Relaxed point defects in CsLaMgTe2S (Cmc21)

Each is one defect in a periodic cell, named by the atoms that it adds and removes. Nearby atoms may have rearranged, and its site needn't be the most stable one. Unless it was free, the lattice is the bulk crystal's, which may come from another functional.

Li in place of one Mg atom (Cs8La8LiMg7S8Te16, charge +1), loosely relaxed in r2SCAN:
48
Lattice="6.8036 8.3844 0 11.3394 -8.3844 0 -2.2679 8.3844 -12.3036" pbc="T T T"
La 6.714 8.425 -12.218
La 11.437 8.456 -12.226
Te 4.553 6.184 -11.389
Te 13.587 6.21 -11.397
Te 6.778 14.57 -11.42
Te 9.101 6.513 -10.275
Te 9.126 1.207 -9.304
Te 2.216 9.532 -9.311
Te 6.548 9.813 -9.301
Te 11.592 9.826 -9.311
Mg -0.022 7.856 -9.215
Mg 4.478 7.902 -9.226
Mg 13.675 7.936 -9.234
Li 9.074 8.993 -9.092
Cs 2.247 4.399 -8.716
Cs 4.446 12.778 -8.662
Cs 11.495 4.235 -8.437
Cs 6.782 4.349 -8.339
S 9.1 7.021 -7.837
S 4.497 6.839 -7.053
S 13.643 6.857 -7.066
S 11.322 -1.599 -7.04
La 4.651 0.077 -6.316
La 6.683 8.47 -6.319
La 13.548 -0.053 -6.166
La 9.114 -0.024 -6.157
Te 2.276 2.069 -5.39
Te 15.801 2.132 -5.259
Te 6.842 2.129 -5.18
Te 11.341 2.118 -5.138
Te 6.809 7.137 -3.26
Te 4.539 -1.266 -3.25
Mg 2.281 0.404 -3.161
Te 9.09 -1.282 -3.054
Te 13.589 -1.27 -3.051
Mg 15.857 0.401 -3.075
Mg 6.82 0.386 -3.035
Mg 11.334 0.407 -2.967
Cs 11.359 -4.455 -2.807
Cs 4.552 4.003 -2.484
Cs 9.078 3.996 -2.398
Cs 13.597 4.004 -2.443
S 2.269 1.491 -1.004
S 6.782 1.497 -0.884
S 15.902 1.525 -0.931
S 11.334 1.409 -0.772
La 4.5 -0.062 -0.083
La 6.828 8.355 -0.087

Li in place of one Mg atom (Cs8La8LiMg7S8Te16, atomic moments summing to 0.6 μB), relaxed in r2SCAN:
48
Lattice="6.8036 8.3844 0 11.3394 -8.3844 0 -2.2679 8.3844 -12.3036" pbc="T T T"
La 11.315 8.453 -12.283
Te 4.548 6.237 -11.394
Te 13.557 6.218 -11.362
Te 6.765 14.592 -11.395
Te 9.099 6.248 -11.349
Te 9.097 1.236 -9.302
Te 6.828 9.542 -9.29
Te 2.255 9.601 -9.291
Te 11.359 9.635 -9.272
Mg -0.002 7.91 -9.219
Mg 4.536 7.936 -9.205
Mg 13.606 7.973 -9.201
Li 9.139 7.926 -9.113
Cs 2.271 4.314 -8.694
Cs 6.832 4.385 -8.652
Cs 11.307 4.417 -8.569
Cs 4.527 12.717 -8.615
S 11.325 -1.55 -7.058
S 4.529 6.825 -7.058
S 9.094 6.859 -6.985
S 13.621 6.88 -7.045
La 9.074 0.023 -6.193
La 2.265 8.33 -6.202
La 6.853 8.332 -6.23
La 11.31 8.421 -6.234
Te 2.206 2.182 -5.226
Te 6.822 2.175 -5.237
Te 11.394 2.17 -5.229
Te 15.848 2.158 -5.235
Te 4.541 -1.205 -3.149
Te 9.086 -1.215 -3.143
Te 13.608 -1.225 -3.104
Mg 2.253 0.446 -3.07
Mg 6.815 0.463 -3.064
Te 6.789 7.148 -3.131
Mg 11.353 0.465 -3.047
Mg 15.874 0.454 -3.048
Cs 4.533 4.012 -2.501
Cs 9.082 4.04 -2.524
Cs 11.328 -4.348 -2.43
Cs 13.61 4.057 -2.44
S 2.258 1.524 -0.908
S 6.799 1.537 -0.903
S 15.883 1.544 -0.897
S 11.331 1.567 -0.904
La 4.534 -0.017 -0.051
La 9.077 0.013 -0.033
La 6.801 8.377 -0.049

Li in place of one Mg atom (Cs16La16LiMg15S16Te32, charge -1), relaxed in r2SCAN:
96
Lattice="9.0715 0 -12.3036 -9.0715 0 -12.3036 0 16.7688 0" pbc="T T T"
Te 0.001 6.191 -23.706
Te 0 1.235 -21.62
Li 0.003 7.899 -21.481
Mg -2.268 16.319 -21.515
Mg 2.268 16.32 -21.515
Cs -2.223 4.441 -20.952
Cs 2.223 4.444 -20.95
Cs 0.001 12.693 -20.931
S 0.002 6.885 -19.302
S -2.27 15.272 -19.345
S 2.269 15.272 -19.345
La -2.223 8.417 -18.566
La 2.222 8.424 -18.569
La 0 0.041 -18.509
Te -2.269 2.175 -17.518
Te 2.266 2.177 -17.517
Te -4.527 10.57 -17.509
Te -0.004 10.596 -17.495
Te 4.526 10.573 -17.51
Te -2.272 7.15 -15.47
Te 2.273 7.152 -15.472
Te -4.536 15.535 -15.468
Te 0 15.528 -15.465
Te 4.536 15.535 -15.468
Mg -6.806 0.448 -15.364
Mg -2.266 0.449 -15.365
Mg 2.266 0.449 -15.364
Mg 6.806 0.449 -15.364
Mg -4.536 8.833 -15.36
Mg 0 8.822 -15.375
Mg 4.536 8.835 -15.36
Cs -4.54 4.033 -14.751
Cs 0.001 4.04 -14.779
Cs 4.541 4.034 -14.75
Cs -6.798 12.382 -14.75
Cs -2.272 12.388 -14.763
Cs 2.273 12.388 -14.763
Cs 6.8 12.382 -14.751
S -6.803 1.495 -13.193
S -2.266 1.497 -13.194
S 2.267 1.496 -13.193
S 6.804 1.495 -13.193
S -4.539 9.88 -13.189
S 0 9.878 -13.201
S 4.542 9.88 -13.189
La -2.28 8.337 -12.363
La 2.28 8.339 -12.365
La -4.535 16.726 -12.354
La 0 16.723 -12.355
La 4.536 16.725 -12.354
La -6.843 8.329 -12.294
La 6.846 8.33 -12.292
Te -0.001 6.189 -11.362
Te -6.802 14.594 -11.366
Te -2.27 14.59 -11.363
Te 2.267 14.593 -11.363
Te 6.8 14.594 -11.367
Te -4.521 6.191 -11.346
Te 4.519 6.193 -11.347
Te -4.538 1.243 -9.315
Te -0.001 1.234 -9.315
Te 4.54 1.242 -9.315
Te -6.801 9.606 -9.315
Te -2.251 9.621 -9.315
Te 2.251 9.622 -9.317
Te 6.802 9.604 -9.313
Mg 0.001 7.928 -9.211
Mg -4.542 7.964 -9.21
Mg 4.542 7.965 -9.21
Mg -2.273 16.322 -9.212
Mg 2.273 16.323 -9.212
Cs -2.276 4.379 -8.6
Cs 2.279 4.378 -8.6
Cs -4.543 12.726 -8.606
Cs 4.544 12.726 -8.606
Cs -0.001 12.754 -8.596
S -4.527 6.881 -7.05
S 4.526 6.88 -7.051
S 0 6.882 -7.039
S -2.269 15.274 -7.042
S 2.268 15.275 -7.042
La -4.537 0.047 -6.206
La -0.002 0.043 -6.202
La 4.535 0.048 -6.206
La -2.28 8.427 -6.195
La 2.279 8.427 -6.195
Te -2.264 2.176 -5.212
Te 2.262 2.176 -5.211
Te -0.001 10.571 -5.201
Te -2.269 7.158 -3.159
Te 2.27 7.155 -3.159
Te 0 15.528 -3.161
Mg 0.002 8.829 -3.047
Cs 0.001 4.043 -2.42
S 0.002 9.908 -0.896
La 0 16.723 -0.05
